Relaxed surfaces of MnCoSi (Pnma)

Miller indices refer to the conventional cell with roughly a = 5.8 Å, b = 3.7 Å, c = 6.9 Å. A slab's termination, or an adsorbate's site, needn't be the most stable one. Unless it was free, the lattice is the bulk crystal's, which may come from another functional.

A (101) slab (12 Co, 12 Mn and 12 Si atoms, net moment 50 μB), relaxed in r2SCAN:
36
Lattice="3.705 0 0 0 8.871 0 0 0 26.0747" pbc="T T F"
Si 0.926 6.646 7.173
Mn 0.926 4.145 7.419
Mn 2.779 8.451 7.38
Co 2.779 2.255 7.731
Si 0.926 1.116 8.101
Co 2.779 6.081 8.216
Si 2.779 4.016 9.1
Co 0.926 7.895 9.091
Co 0.926 2.856 9.641
Mn 2.779 0.935 9.946
Mn 0.926 5.468 10.099
Si 2.779 7.229 10.165
Si 0.926 1.646 11.533
Mn 2.779 3.409 11.588
Mn 0.926 7.969 11.742
Co 2.779 6.007 12.069
Co 2.779 0.966 12.585
Si 0.926 4.844 12.581
Co 0.926 2.779 13.49
Si 2.779 7.772 13.493
Co 0.926 6.608 14.005
Mn 2.779 4.646 14.333
Mn 0.926 0.336 14.486
Si 2.779 2.098 14.542
Si 0.926 5.387 15.91
Mn 2.779 7.147 15.976
Mn 0.926 2.809 16.129
Co 2.779 0.889 16.433
Co 2.779 4.721 16.984
Si 0.926 8.599 16.975
Co 0.926 6.534 17.858
Si 2.779 2.628 17.973
Co 0.926 1.489 18.344
Mn 0.926 4.164 18.695
Mn 2.779 8.47 18.655
Si 2.779 5.969 18.901

A (210) slab (20 Co, 20 Mn and 20 Si atoms, net moment 84.6 μB), relaxed in r2SCAN:
60
Lattice="6.7437 0 0 0 9.3874 0 0 0 24.7495" pbc="T T F"
Si 0.823 0.275 7.116
Si 2.549 4.969 7.116
Mn 2.093 2.492 7.41
Mn 1.279 7.186 7.41
Co 0.414 4.51 7.662
Co 2.957 9.203 7.662
Co 6.344 1.939 7.989
Co 3.771 6.633 7.989
Si 4.172 1.544 8.422
Mn 4.644 4.036 8.356
Si 5.944 6.238 8.422
Mn 5.472 8.73 8.356
Si 0.794 3.173 9.417
Si 2.578 7.867 9.417
Mn 1.258 0.662 9.616
Mn 2.114 5.355 9.616
Co 2.966 2.755 9.952
Co 0.406 7.449 9.952
Co 3.774 0.179 10.253
Co 6.342 4.872 10.253
Mn 5.467 2.232 10.555
Mn 4.648 6.926 10.555
Si 4.187 4.44 10.797
Si 5.928 9.134 10.797
Si 2.547 1.393 11.7
Si 0.825 6.087 11.7
Mn 1.257 3.591 11.879
Mn 2.115 8.285 11.879
Co 0.386 0.997 12.21
Co 2.985 5.691 12.21
Co 3.758 3.083 12.539
Co 6.357 7.776 12.539
Mn 4.629 0.489 12.87
Mn 5.487 5.182 12.87
Si 5.919 2.687 13.049
Si 4.197 7.38 13.049
Si 2.556 4.333 13.952
Si 0.816 9.027 13.952
Mn 2.095 1.847 14.194
Mn 1.276 6.541 14.194
Co 0.402 3.901 14.497
Co 2.97 8.595 14.497
Co 6.338 1.325 14.798
Co 3.778 6.019 14.798
Mn 4.63 3.418 15.133
Mn 5.486 8.112 15.133
Si 4.166 0.906 15.333
Si 5.95 5.6 15.333
Si 0.8 2.536 16.327
Si 2.572 7.229 16.327
Mn 1.272 0.044 16.393
Mn 2.1 4.738 16.393
Co 2.973 2.14 16.761
Co 0.399 6.834 16.761
Co 6.329 4.264 17.087
Co 3.786 8.958 17.087
Mn 5.465 1.588 17.339
Mn 4.651 6.282 17.339
Si 4.195 3.805 17.633
Si 5.921 8.499 17.633

A (112) slab (20 Co, 20 Mn and 20 Si atoms, net moment 82.4 μB), relaxed in r2SCAN:
60
Lattice="6.8515 0 0 -2.8446 9.1831 0 0 0 24.7872" pbc="T T F"
Si 2.369 2.295 7.284
Si -0.13 4.578 7.271
Co 1.232 6.358 7.254
Mn 4.366 3.808 7.591
Mn 3.166 8.421 7.628
Co 1.644 0.248 7.785
Co 4.237 1.214 7.924
Mn -0.059 2.173 8.06
Si 3.208 5.939 8.207
Mn -1.256 6.654 8.187
Si 0.67 8.296 8.208
Co 1.817 4.14 8.407
Co -0.703 4.327 9.468
Si 0.393 0.194 9.597
Si 4.855 2.503 9.653
Mn 2.42 1.747 9.783
Mn 1.186 6.305 9.81
Co 3.726 7.274 10.031
Co -0.564 8.243 10.153
Mn 4.788 0.054 10.287
Mn 3.589 4.617 10.417
Si 1.176 3.841 10.571
Si -1.246 6.163 10.651
Co -0.127 2.018 10.81
Co 4.147 2.211 11.743
Si 2.411 7.254 11.847
Si 2.833 0.399 11.879
Mn -2.436 8.807 12.072
Mn -0.838 4.151 12.154
Co 1.727 5.171 12.32
Co 4.283 6.128 12.467
Mn -0.003 7.147 12.633
Mn 1.595 2.491 12.715
Si 6.022 1.716 12.909
Si 3.599 4.044 12.941
Co 1.863 9.087 13.044
Co 2.13 0.098 13.977
Si 0.405 5.135 14.137
Si -2.017 7.457 14.216
Mn 2.422 6.682 14.37
Mn 4.067 2.062 14.5
Co -0.277 3.056 14.634
Co 2.285 4.024 14.757
Mn 6.435 0.369 15.004
Mn 4.824 4.994 14.978
Si 1.155 8.796 15.134
Si 1.61 1.922 15.19
Co -0.138 6.972 15.319
Co 4.194 7.159 16.38
Si 5.341 3.003 16.579
Mn 0.415 4.644 16.6
Si 2.803 5.359 16.58
Mn -0.782 9.126 16.727
Co 4.618 0.902 16.863
Co 0.359 1.868 17.002
Mn 2.844 2.877 17.159
Mn 1.644 7.49 17.196
Co 4.779 4.941 17.533
Si -0.711 6.721 17.516
Si 3.642 9.004 17.503

A (100) slab (16 Co, 16 Mn and 16 Si atoms, net moment 67.7 μB), relaxed in r2SCAN with the first 18 atoms held:
48
Lattice="7.4099 0 0 3.705 6.7437 0 0 0 25.8068" pbc="T T F"
Co 2.779 3.763 11.048
Co 6.484 3.763 11.048
Si 4.631 2.551 11.41
Si 8.336 2.551 11.41
Si 6.484 5.923 11.706
Si 10.189 5.923 11.706
Co 0.926 0.391 12.068
Co 4.631 0.391 12.068
Mn 4.631 4.634 12.903
Mn 8.336 4.634 12.903
Mn 2.779 2.11 13.094
Mn 6.484 2.11 13.094
Co 6.484 6.352 13.93
Co 10.189 6.352 13.93
Si 0.926 0.821 14.291
Si 4.631 0.821 14.291
Si 2.779 4.193 14.587
Si 6.484 4.193 14.587
Mn 4.631 4.999 7.412
Mn 2.841 2.144 7.554
Mn 6.421 2.144 7.554
Si 0.926 0.751 8.243
Co 6.518 6.405 8.326
Co 10.154 6.405 8.326
Si 4.631 0.842 8.607
Si 2.689 4.242 8.81
Si 6.573 4.242 8.81
Co 8.336 2.897 9.15
Co 4.631 3.06 9.137
Mn 8.336 5.473 10.046
Mn 4.631 5.515 10.067
Mn 2.733 1.245 10.256
Mn 6.529 1.245 10.256
Co 4.631 3.012 14.951
Co 8.336 2.955 15.032
Mn 4.631 5.444 15.731
Mn 8.336 5.54 15.739
Mn 2.899 1.426 15.964
Mn 6.363 1.426 15.964
Co 2.752 3.905 16.81
Co 6.511 3.905 16.81
Co 0.926 0.61 17.124
Si 8.336 2.792 17.325
Si 4.631 2.858 17.283
Si 6.387 6.035 17.505
Si 10.286 6.035 17.505
Co 4.631 0.513 17.557
Mn 8.336 4.897 18.48
